Relaxed structures from a DFT study of Si at the coincidence interface of Mo(110) with Ta-terminated WC-type TaN(0001)

They can include metastable forms and reference structures, such as a clean host or a free molecule. Learned potentials proposed many of the starting structures, and made any amorphous part.

A periodic cell (Mo89N42SiTa56), relaxed in r2SCAN with the first 43 atoms held:
188
Lattice="0 7.7175 0 -13.6428 0 0 -0.8689 -1.413 24.5561" pbc="T T T"
Mo -1.758 2.197 0.004
N -2.921 0.584 20.647
N -0.978 2.755 20.648
N -3.889 3.339 20.65
N -1.952 5.534 20.647
N -7.773 -1.166 20.66
N -10.701 -0.664 20.681
N -13.643 -0.034 20.654
N -5.828 1.098 20.654
N -8.746 1.564 20.668
N -11.68 2.104 20.679
N -6.8 3.826 20.656
N -9.723 4.302 20.677
N -12.662 4.89 20.669
N -4.857 6.083 20.653
Ta -3.247 -0.994 22.13
Ta -6.16 -0.54 22.134
Ta -9.056 -0.163 22.14
Ta -11.999 0.39 22.127
Ta -1.297 1.133 22.113
Ta -4.219 1.757 22.135
Ta -7.124 2.152 22.134
Ta -10.029 2.562 22.143
Ta -12.984 3.204 22.12
Ta -2.275 3.939 22.121
Ta -5.192 4.478 22.135
Ta -8.088 4.849 22.136
Ta -11.01 5.319 22.138
Ta -13.963 6.031 22.116
Mo -5.319 0.777 24.472
Mo -13.533 0.854 24.507
Mo -8.064 0.914 24.455
Mo -10.793 0.975 24.521
Mo -3.522 3.332 24.538
Mo -14.448 3.413 24.513
Mo -6.231 3.389 24.458
Mo -11.696 3.512 24.545
Mo -8.98 3.528 24.464
Mo -4.416 5.9 24.501
Mo -12.614 6.034 24.532
Mo -7.147 6.01 24.453
Mo -1.721 5.962 24.546
Mo -9.89 6.125 24.488
Mo -8.103 1.012 2.147
Mo -5.386 0.983 2.142
Mo -6.293 3.566 2.135
Mo -7.196 6.15 2.141
Mo -13.564 0.987 2.22
Mo -10.834 1.016 2.187
Mo -2.66 0.968 2.18
Mo -3.572 3.542 2.171
Mo -0.827 3.549 2.204
Mo -11.749 3.582 2.207
Mo -9.007 3.588 2.165
Mo -12.656 6.145 2.217
Mo -4.48 6.119 2.151
Mo -1.743 6.115 2.193
Mo -9.921 6.163 2.173
Mo -12.652 2.286 4.415
Mo -9.919 2.289 4.409
Mo -7.2 2.285 4.396
Mo -4.485 2.273 4.39
Mo -1.754 2.279 4.411
Mo -2.664 4.846 4.403
Mo -13.571 4.858 4.42
Mo -10.826 4.861 4.412
Mo -8.109 4.862 4.395
Mo -5.392 4.85 4.391
Mo -11.738 7.431 4.415
Mo -9.011 7.435 4.403
Mo -6.3 7.425 4.385
Mo -3.574 7.417 4.402
Mo -0.838 7.43 4.412
Mo -13.577 1.005 6.646
Mo -10.832 1.009 6.65
Mo -5.391 0.992 6.641
Mo -2.667 0.997 6.624
Mo -11.741 3.578 6.644
Mo -6.299 3.565 6.645
Mo -3.575 3.566 6.626
Mo -0.837 3.57 6.631
Mo -12.649 6.146 6.639
Mo -4.484 6.139 6.631
Mo -1.757 6.143 6.632
Mo -8.108 0.998 6.653
Mo -9.015 3.577 6.653
Mo -7.187 6.136 6.667
Mo -9.924 6.153 6.653
Mo -0.84 -0.277 8.816
Mo -4.49 2.243 8.85
Mo -2.65 4.845 8.835
Mo -13.574 4.881 8.834
Mo -11.743 -0.256 8.872
Mo -9.011 -0.274 8.901
Mo -6.294 -0.307 8.889
Mo -3.56 -0.316 8.858
Mo -12.661 2.312 8.855
Mo -9.92 2.311 8.891
Mo -7.201 2.272 8.895
Mo -1.777 2.3 8.859
Mo -5.361 4.815 8.896
Mo -10.824 4.88 8.883
Mo -8.106 4.868 8.898
Mo -12.654 6.216 11.042
Mo -5.336 0.909 11.104
Mo -2.668 0.939 11.051
Mo -13.58 1.01 11.065
Mo -8.098 1.011 11.131
Mo -10.84 1.125 11.096
Si -3.628 3.449 11.061
Mo -6.287 3.493 11.107
Mo -9.007 3.635 11.131
Mo -0.858 3.558 11.084
Mo -11.752 3.686 11.061
Mo -4.461 6.022 11.077
Mo -7.167 6.119 11.127
Mo -1.771 6.119 11.072
Mo -9.928 6.244 11.121
Ta -10.019 2.588 13.448
Ta -2.291 3.892 13.428
Ta -5.184 4.483 13.438
Ta -11.001 5.317 13.446
Ta -6.163 -0.5 13.457
Ta -9.05 -0.126 13.453
Ta -11.98 0.363 13.45
Ta -1.283 1.081 13.475
Ta -4.227 1.754 13.462
Ta -7.126 2.194 13.457
Ta -12.974 3.155 13.46
Ta -8.088 4.889 13.458
Ta -13.962 5.967 13.467
Ta -3.251 6.717 13.466
N -10.694 -0.662 14.911
N -13.634 -0.065 14.92
N -2.926 0.575 14.942
N -5.828 1.11 14.938
N -8.741 1.579 14.929
N -11.674 2.094 14.906
N -0.981 2.735 14.92
N -3.898 3.339 14.939
N -6.795 3.843 14.934
N -9.716 4.314 14.92
N -12.653 4.865 14.909
N -1.953 5.509 14.924
N -4.861 6.084 14.929
N -7.769 6.568 14.936
Ta -12.007 0.476 16.344
Ta -1.291 1.076 16.349
Ta -10.056 2.68 16.347
Ta -12.982 3.245 16.344
Ta -2.267 3.847 16.342
Ta -5.188 4.405 16.349
Ta -11.031 5.432 16.345
Ta -13.957 6.017 16.345
Ta -6.161 -0.569 16.352
Ta -9.082 -0.066 16.35
Ta -4.214 1.654 16.354
Ta -7.134 2.173 16.353
Ta -8.107 4.912 16.352
Ta -3.241 6.61 16.351
N -10.707 -0.624 17.794
N -13.631 -0.044 17.789
N -2.914 0.546 17.791
N -5.833 1.084 17.796
N -8.757 1.592 17.797
N -11.681 2.137 17.791
N -0.965 2.731 17.788
N -3.887 3.305 17.792
N -6.806 3.826 17.796
N -9.732 4.34 17.796
N -12.657 4.904 17.79
N -1.939 5.497 17.788
N -4.861 6.055 17.793
N -7.781 6.567 17.797
Ta -3.241 -1.102 19.234
Ta -6.161 -0.573 19.239
Ta -9.084 -0.071 19.243
Ta -12.008 0.482 19.239
Ta -1.291 1.084 19.231
Ta -4.214 1.654 19.237
Ta -7.134 2.166 19.24
Ta -10.059 2.677 19.244
Ta -12.983 3.254 19.236
Ta -2.266 3.853 19.232
Ta -5.188 4.402 19.237
Ta -8.109 4.905 19.241
Ta -11.034 5.434 19.242
Ta -13.959 6.028 19.233

A periodic cell (Mo89N42SiTa56), relaxed in r2SCAN with the first 43 atoms held:
188
Lattice="0 7.7175 0 -13.6428 0 0 -0.8689 -1.413 24.5561" pbc="T T T"
Mo -1.758 2.197 0.004
N -2.921 0.584 20.647
N -0.978 2.755 20.648
N -3.889 3.339 20.65
N -1.952 5.534 20.647
N -7.773 -1.166 20.66
N -10.701 -0.664 20.681
N -13.643 -0.034 20.654
N -5.828 1.098 20.654
N -8.746 1.564 20.668
N -11.68 2.104 20.679
N -6.8 3.826 20.656
N -9.723 4.302 20.677
N -12.662 4.89 20.669
N -4.857 6.083 20.653
Ta -3.247 -0.994 22.13
Ta -6.16 -0.54 22.134
Ta -9.056 -0.163 22.14
Ta -11.999 0.39 22.127
Ta -1.297 1.133 22.113
Ta -4.219 1.757 22.135
Ta -7.124 2.152 22.134
Ta -10.029 2.562 22.143
Ta -12.984 3.204 22.12
Ta -2.275 3.939 22.121
Ta -5.192 4.478 22.135
Ta -8.088 4.849 22.136
Ta -11.01 5.319 22.138
Ta -13.963 6.031 22.116
Mo -5.319 0.777 24.472
Mo -13.533 0.854 24.507
Mo -8.064 0.914 24.455
Mo -10.793 0.975 24.521
Mo -3.522 3.332 24.538
Mo -14.448 3.413 24.513
Mo -6.231 3.389 24.458
Mo -11.696 3.512 24.545
Mo -8.98 3.528 24.464
Mo -4.416 5.9 24.501
Mo -12.614 6.034 24.532
Mo -7.147 6.01 24.453
Mo -1.721 5.962 24.546
Mo -9.89 6.125 24.488
Mo -5.385 0.974 2.141
Mo -6.288 3.558 2.139
Mo -7.195 6.141 2.138
Mo -13.56 0.978 2.218
Mo -10.834 1.006 2.189
Mo -8.098 1.003 2.152
Mo -2.657 0.957 2.183
Mo -3.57 3.531 2.167
Mo -0.827 3.539 2.207
Mo -11.745 3.572 2.202
Mo -9.006 3.579 2.162
Mo -12.656 6.134 2.22
Mo -4.479 6.111 2.156
Mo -1.742 6.104 2.19
Mo -9.917 6.153 2.173
Mo -12.65 2.267 4.418
Mo -9.914 2.273 4.408
Mo -7.199 2.268 4.391
Mo -4.479 2.255 4.394
Mo -1.749 2.259 4.41
Mo -13.562 4.84 4.412
Mo -10.823 4.843 4.413
Mo -8.101 4.842 4.397
Mo -5.389 4.83 4.386
Mo -2.66 4.827 4.41
Mo -11.732 7.413 4.413
Mo -9.008 7.418 4.403
Mo -6.291 7.408 4.396
Mo -3.571 7.397 4.397
Mo -0.837 7.408 4.415
Mo -13.558 0.97 6.632
Mo -10.825 0.981 6.647
Mo -5.386 0.962 6.643
Mo -2.659 0.965 6.627
Mo -11.732 3.549 6.643
Mo -3.568 3.538 6.631
Mo -0.835 3.542 6.633
Mo -12.657 6.125 6.648
Mo -4.476 6.106 6.638
Mo -1.748 6.113 6.626
Mo -8.101 0.973 6.652
Mo -6.275 3.532 6.665
Mo -9.008 3.551 6.653
Mo -9.916 6.126 6.651
Mo -7.193 6.111 6.653
Mo -3.571 -0.369 8.848
Mo -1.733 2.236 8.832
Mo -12.652 2.281 8.846
Mo -13.566 4.839 8.822
Mo -11.736 -0.294 8.863
Mo -9.005 -0.3 8.898
Mo -6.286 -0.346 8.888
Mo -0.859 -0.302 8.853
Mo -4.442 2.199 8.889
Mo -9.906 2.27 8.891
Mo -7.19 2.25 8.898
Mo -8.095 4.829 8.905
Mo -5.375 4.794 8.885
Mo -2.638 4.79 8.852
Mo -10.819 4.854 8.879
Mo -11.734 3.636 11.049
Mo -12.649 6.147 11.043
Si -2.697 0.828 11.059
Mo -5.363 0.851 11.094
Mo -13.574 0.954 11.068
Mo -8.081 0.988 11.134
Mo -10.838 1.087 11.083
Mo -3.541 3.397 11.064
Mo -6.244 3.47 11.121
Mo -0.846 3.51 11.09
Mo -9.004 3.605 11.131
Mo -4.425 5.99 11.086
Mo -1.743 6.043 11.065
Mo -7.173 6.079 11.131
Mo -9.921 6.22 11.116
Ta -1.33 1.132 13.428
Ta -4.221 1.762 13.434
Ta -10.034 2.587 13.447
Ta -11.009 5.328 13.444
Ta -6.168 -0.512 13.457
Ta -9.056 -0.127 13.452
Ta -11.999 0.382 13.453
Ta -7.13 2.185 13.459
Ta -12.991 3.179 13.466
Ta -2.285 3.963 13.478
Ta -5.202 4.507 13.457
Ta -8.091 4.884 13.456
Ta -13.961 6.023 13.466
Ta -3.267 6.728 13.465
N -10.704 -0.653 14.908
N -13.655 -0.029 14.911
N -2.934 0.593 14.939
N -5.829 1.117 14.933
N -8.748 1.583 14.926
N -11.682 2.107 14.907
N -0.984 2.754 14.924
N -3.897 3.348 14.93
N -6.803 3.843 14.937
N -9.726 4.318 14.917
N -12.664 4.887 14.909
N -1.959 5.543 14.944
N -4.864 6.097 14.94
N -7.775 6.57 14.934
Ta -9.088 -0.061 16.349
Ta -12.013 0.489 16.342
Ta -1.297 1.092 16.341
Ta -4.22 1.664 16.348
Ta -10.062 2.687 16.346
Ta -12.987 3.259 16.345
Ta -11.038 5.442 16.343
Ta -13.963 6.036 16.346
Ta -6.166 -0.561 16.353
Ta -7.138 2.178 16.352
Ta -2.271 3.86 16.353
Ta -5.193 4.411 16.352
Ta -8.113 4.916 16.351
Ta -3.246 6.626 16.354
N -10.711 -0.618 17.792
N -13.637 -0.032 17.787
N -2.917 0.556 17.791
N -5.836 1.089 17.794
N -8.761 1.596 17.796
N -11.685 2.145 17.791
N -0.968 2.738 17.788
N -3.891 3.311 17.793
N -6.811 3.83 17.796
N -9.736 4.345 17.794
N -12.66 4.913 17.79
N -1.942 5.509 17.791
N -4.864 6.062 17.795
N -7.786 6.571 17.796
Ta -3.242 -1.097 19.236
Ta -6.163 -0.57 19.239
Ta -9.086 -0.068 19.242
Ta -12.01 0.486 19.238
Ta -1.293 1.089 19.23
Ta -4.216 1.658 19.236
Ta -7.136 2.169 19.24
Ta -10.061 2.68 19.243
Ta -12.985 3.258 19.236
Ta -2.268 3.858 19.233
Ta -5.189 4.406 19.238
Ta -8.111 4.907 19.241
Ta -11.036 5.437 19.242
Ta -13.96 6.033 19.233

A periodic cell (Mo89N42SiTa56), relaxed in r2SCAN with the first 43 atoms held:
188
Lattice="0 7.7175 0 -13.6428 0 0 -0.8689 -1.413 24.5561" pbc="T T T"
Mo -1.758 2.197 0.004
N -2.921 0.584 20.647
N -0.978 2.755 20.648
N -3.889 3.339 20.65
N -1.952 5.534 20.647
N -7.773 -1.166 20.66
N -10.701 -0.664 20.681
N -13.643 -0.034 20.654
N -5.828 1.098 20.654
N -8.746 1.564 20.668
N -11.68 2.104 20.679
N -6.8 3.826 20.656
N -9.723 4.302 20.677
N -12.662 4.89 20.669
N -4.857 6.083 20.653
Ta -3.247 -0.994 22.13
Ta -6.16 -0.54 22.134
Ta -9.056 -0.163 22.14
Ta -11.999 0.39 22.127
Ta -1.297 1.133 22.113
Ta -4.219 1.757 22.135
Ta -7.124 2.152 22.134
Ta -10.029 2.562 22.143
Ta -12.984 3.204 22.12
Ta -2.275 3.939 22.121
Ta -5.192 4.478 22.135
Ta -8.088 4.849 22.136
Ta -11.01 5.319 22.138
Ta -13.963 6.031 22.116
Mo -5.319 0.777 24.472
Mo -13.533 0.854 24.507
Mo -8.064 0.914 24.455
Mo -10.793 0.975 24.521
Mo -3.522 3.332 24.538
Mo -14.448 3.413 24.513
Mo -6.231 3.389 24.458
Mo -11.696 3.512 24.545
Mo -8.98 3.528 24.464
Mo -4.416 5.9 24.501
Mo -12.614 6.034 24.532
Mo -7.147 6.01 24.453
Mo -1.721 5.962 24.546
Mo -9.89 6.125 24.488
Mo -8.108 1.036 2.15
Mo -5.392 1.008 2.139
Mo -6.296 3.591 2.137
Mo -7.203 6.174 2.138
Mo -13.565 1.015 2.218
Mo -10.841 1.043 2.191
Mo -2.661 0.991 2.183
Mo -11.752 3.609 2.206
Mo -9.016 3.613 2.166
Mo -3.575 3.565 2.169
Mo -0.83 3.574 2.208
Mo -4.484 6.145 2.155
Mo -1.743 6.138 2.189
Mo -12.66 6.171 2.223
Mo -9.925 6.187 2.173
Mo -11.743 -0.235 4.418
Mo -9.026 -0.232 4.404
Mo -6.308 -0.245 4.388
Mo -0.847 -0.241 4.42
Mo -12.659 2.333 4.42
Mo -9.929 2.34 4.412
Mo -7.216 2.332 4.39
Mo -4.49 2.317 4.389
Mo -1.76 2.326 4.411
Mo -13.575 4.907 4.418
Mo -10.838 4.91 4.423
Mo -8.121 4.909 4.397
Mo -5.402 4.896 4.384
Mo -2.671 4.894 4.404
Mo -3.583 7.461 4.391
Mo -13.576 1.072 6.64
Mo -5.406 1.06 6.633
Mo -2.673 1.068 6.627
Mo -6.312 3.633 6.639
Mo -3.589 3.64 6.623
Mo -0.843 3.645 6.631
Mo -12.664 6.225 6.644
Mo -7.22 6.21 6.648
Mo -4.486 6.204 6.636
Mo -1.757 6.215 6.631
Mo -10.861 1.088 6.674
Mo -8.127 1.069 6.653
Mo -9.033 3.648 6.658
Mo -11.756 3.656 6.653
Mo -9.942 6.225 6.664
Mo -3.579 -0.218 8.829
Mo -0.859 -0.168 8.839
Mo -4.496 2.339 8.846
Mo -1.77 2.388 8.828
Mo -2.644 4.921 8.847
Mo -11.764 -0.16 8.894
Mo -9.036 -0.184 8.912
Mo -6.319 -0.224 8.872
Mo -12.699 2.438 8.897
Mo -9.941 2.392 8.903
Mo -7.224 2.363 8.892
Mo -8.126 4.937 8.905
Mo -5.408 4.924 8.855
Mo -13.582 4.996 8.86
Mo -10.849 4.99 8.895
Mo -3.596 3.625 11.02
Mo -4.497 6.16 11.031
Mo -5.396 0.983 11.065
Mo -8.118 1.076 11.136
Mo -2.675 1.102 11.077
Mo -13.619 1.228 11.062
Mo -10.885 1.217 11.122
Mo -6.285 3.563 11.106
Mo -9.042 3.697 11.138
Mo -11.773 3.818 11.087
Si -0.829 3.789 11.059
Mo -7.204 6.167 11.124
Mo -9.951 6.323 11.141
Mo -1.785 6.279 11.084
Mo -12.703 6.391 11.078
Ta -12.959 3.056 13.415
Ta -2.242 3.792 13.424
Ta -10.981 5.295 13.45
Ta -6.147 -0.494 13.456
Ta -9.045 -0.115 13.459
Ta -11.954 0.303 13.45
Ta -1.276 0.933 13.488
Ta -4.204 1.711 13.46
Ta -7.117 2.215 13.457
Ta -10.015 2.577 13.454
Ta -5.173 4.489 13.454
Ta -8.084 4.908 13.458
Ta -13.923 5.859 13.466
Ta -3.224 6.618 13.474
N -10.676 -0.684 14.924
N -13.611 -0.142 14.907
N -2.915 0.527 14.943
N -5.817 1.097 14.941
N -8.731 1.574 14.937
N -11.662 2.064 14.901
N -0.954 2.649 14.914
N -3.871 3.307 14.928
N -6.786 3.834 14.936
N -9.703 4.3 14.93
N -12.629 4.811 14.903
N -1.933 5.454 14.919
N -4.852 6.064 14.941
N -7.757 6.564 14.94
Ta -11.994 0.446 16.343
Ta -1.278 1.034 16.348
Ta -10.046 2.663 16.349
Ta -12.971 3.207 16.334
Ta -2.251 3.808 16.338
Ta -11.019 5.408 16.347
Ta -13.944 5.973 16.344
Ta -6.15 -0.583 16.354
Ta -9.07 -0.078 16.354
Ta -4.203 1.629 16.352
Ta -7.123 2.162 16.354
Ta -5.175 4.385 16.351
Ta -8.096 4.9 16.354
Ta -3.229 6.579 16.352
N -10.698 -0.64 17.795
N -13.622 -0.069 17.787
N -2.906 0.524 17.791
N -5.826 1.072 17.797
N -8.749 1.582 17.799
N -11.674 2.118 17.789
N -0.955 2.705 17.784
N -3.877 3.286 17.79
N -6.799 3.816 17.797
N -9.724 4.326 17.798
N -12.648 4.879 17.787
N -1.93 5.472 17.787
N -4.853 6.04 17.795
N -7.774 6.557 17.799
Ta -6.157 -0.579 19.239
Ta -9.08 -0.077 19.244
Ta -12.004 0.472 19.238
Ta -1.286 1.072 19.231
Ta -4.21 1.645 19.236
Ta -7.131 2.161 19.24
Ta -10.055 2.67 19.244
Ta -12.978 3.242 19.234
Ta -2.262 3.841 19.23
Ta -5.183 4.395 19.237
Ta -8.105 4.899 19.242
Ta -11.03 5.425 19.243
Ta -13.954 6.015 19.233
Ta -3.236 6.605 19.235

A periodic cell (Mo89N42SiTa56), relaxed in r2SCAN with the first 43 atoms held:
188
Lattice="0 7.7175 0 -13.6428 0 0 -0.8689 -1.413 24.5561" pbc="T T T"
Mo -1.758 2.197 0.004
N -2.921 0.584 20.647
N -0.978 2.755 20.648
N -3.889 3.339 20.65
N -1.952 5.534 20.647
N -7.773 -1.166 20.66
N -10.701 -0.664 20.681
N -13.643 -0.034 20.654
N -5.828 1.098 20.654
N -8.746 1.564 20.668
N -11.68 2.104 20.679
N -6.8 3.826 20.656
N -9.723 4.302 20.677
N -12.662 4.89 20.669
N -4.857 6.083 20.653
Ta -3.247 -0.994 22.13
Ta -6.16 -0.54 22.134
Ta -9.056 -0.163 22.14
Ta -11.999 0.39 22.127
Ta -1.297 1.133 22.113
Ta -4.219 1.757 22.135
Ta -7.124 2.152 22.134
Ta -10.029 2.562 22.143
Ta -12.984 3.204 22.12
Ta -2.275 3.939 22.121
Ta -5.192 4.478 22.135
Ta -8.088 4.849 22.136
Ta -11.01 5.319 22.138
Ta -13.963 6.031 22.116
Mo -5.319 0.777 24.472
Mo -13.533 0.854 24.507
Mo -8.064 0.914 24.455
Mo -10.793 0.975 24.521
Mo -3.522 3.332 24.538
Mo -14.448 3.413 24.513
Mo -6.231 3.389 24.458
Mo -11.696 3.512 24.545
Mo -8.98 3.528 24.464
Mo -4.416 5.9 24.501
Mo -12.614 6.034 24.532
Mo -7.147 6.01 24.453
Mo -1.721 5.962 24.546
Mo -9.89 6.125 24.488
Mo -8.1 1.005 2.148
Mo -5.385 0.977 2.14
Mo -6.292 3.561 2.138
Mo -7.192 6.146 2.136
Mo -13.558 0.978 2.22
Mo -10.834 1.008 2.186
Mo -2.658 0.959 2.181
Mo -3.571 3.535 2.169
Mo -0.827 3.538 2.204
Mo -11.747 3.575 2.202
Mo -9.007 3.581 2.161
Mo -12.657 6.133 2.214
Mo -4.481 6.115 2.154
Mo -1.739 6.104 2.192
Mo -9.918 6.154 2.178
Mo -12.647 2.268 4.412
Mo -9.915 2.275 4.4
Mo -7.201 2.272 4.387
Mo -4.483 2.259 4.388
Mo -1.747 2.263 4.408
Mo -13.552 4.838 4.423
Mo -10.822 4.847 4.408
Mo -8.106 4.846 4.398
Mo -5.39 4.836 4.388
Mo -2.662 4.831 4.399
Mo -11.732 7.416 4.414
Mo -9.009 7.421 4.399
Mo -6.308 7.417 4.397
Mo -3.571 7.4 4.392
Mo -0.836 7.411 4.412
Mo -13.553 0.968 6.625
Mo -10.824 0.979 6.633
Mo -5.388 0.96 6.635
Mo -2.663 0.975 6.625
Mo -6.297 3.549 6.641
Mo -3.572 3.536 6.628
Mo -9.006 3.553 6.635
Mo -0.833 3.552 6.623
Mo -12.642 6.124 6.628
Mo -9.915 6.13 6.64
Mo -7.2 6.115 6.644
Mo -4.482 6.113 6.632
Mo -1.747 6.114 6.627
Mo -8.125 0.991 6.67
Mo -11.713 3.541 6.657
Mo -3.56 -0.338 8.845
Mo -0.826 -0.323 8.816
Mo -1.726 2.242 8.824
Mo -12.658 2.28 8.837
Mo -13.555 4.848 8.825
Mo -2.649 4.801 8.836
Mo -11.715 -0.275 8.855
Mo -9 -0.308 8.887
Mo -6.304 -0.348 8.89
Mo -7.183 2.248 8.892
Mo -4.488 2.226 8.855
Si -9.908 2.28 8.892
Mo -8.129 4.804 8.895
Mo -5.388 4.811 8.867
Mo -10.825 4.868 8.857
Mo -2.664 0.906 11.023
Mo -3.568 3.442 11.028
Mo -11.69 3.588 11.003
Mo -5.358 0.863 11.104
Mo -13.55 0.952 11.072
Mo -8.118 1.007 11.112
Mo -10.832 1.057 11.074
Mo -6.269 3.473 11.117
Mo -0.828 3.518 11.084
Mo -9.019 3.615 11.128
Mo -4.461 6.003 11.065
Mo -12.64 6.136 11.056
Mo -7.182 6.083 11.13
Mo -1.746 6.075 11.057
Mo -9.928 6.211 11.107
Ta -9.065 -0.134 13.449
Ta -10.03 2.585 13.442
Ta -11.017 5.322 13.444
Ta -6.177 -0.5 13.451
Ta -11.992 0.388 13.459
Ta -1.301 1.119 13.473
Ta -4.227 1.776 13.455
Ta -7.135 2.189 13.456
Ta -12.98 3.195 13.451
Ta -2.281 3.929 13.47
Ta -5.201 4.507 13.453
Ta -8.095 4.88 13.453
Ta -13.975 6.023 13.474
Ta -3.258 6.726 13.461
N -10.7 -0.655 14.907
N -13.645 -0.038 14.93
N -2.927 0.59 14.94
N -5.833 1.115 14.936
N -8.75 1.581 14.924
N -11.681 2.106 14.905
N -0.977 2.754 14.935
N -3.895 3.348 14.941
N -6.804 3.842 14.936
N -9.725 4.316 14.914
N -12.663 4.89 14.913
N -1.958 5.535 14.941
N -4.865 6.096 14.937
N -7.778 6.572 14.932
Ta -9.087 -0.061 16.347
Ta -12.011 0.486 16.346
Ta -10.062 2.686 16.344
Ta -12.985 3.257 16.345
Ta -8.112 4.915 16.349
Ta -11.036 5.441 16.344
Ta -6.166 -0.562 16.351
Ta -1.294 1.089 16.352
Ta -4.218 1.662 16.352
Ta -7.138 2.177 16.351
Ta -2.269 3.858 16.353
Ta -5.192 4.412 16.352
Ta -13.961 6.032 16.351
Ta -3.245 6.623 16.353
N -10.709 -0.619 17.794
N -13.634 -0.035 17.793
N -2.916 0.553 17.794
N -5.837 1.088 17.795
N -8.76 1.596 17.795
N -11.684 2.144 17.792
N -0.965 2.738 17.792
N -3.891 3.31 17.795
N -6.811 3.829 17.796
N -9.735 4.344 17.794
N -12.659 4.911 17.792
N -1.941 5.507 17.794
N -4.864 6.061 17.795
N -7.785 6.57 17.795
Ta -3.242 -1.098 19.236
Ta -6.163 -0.571 19.238
Ta -9.085 -0.069 19.242
Ta -12.009 0.485 19.239
Ta -1.293 1.088 19.233
Ta -4.216 1.657 19.237
Ta -7.136 2.168 19.239
Ta -10.06 2.68 19.243
Ta -12.984 3.257 19.237
Ta -2.268 3.857 19.234
Ta -5.189 4.405 19.238
Ta -8.111 4.907 19.24
Ta -11.035 5.437 19.242
Ta -13.96 6.032 19.235
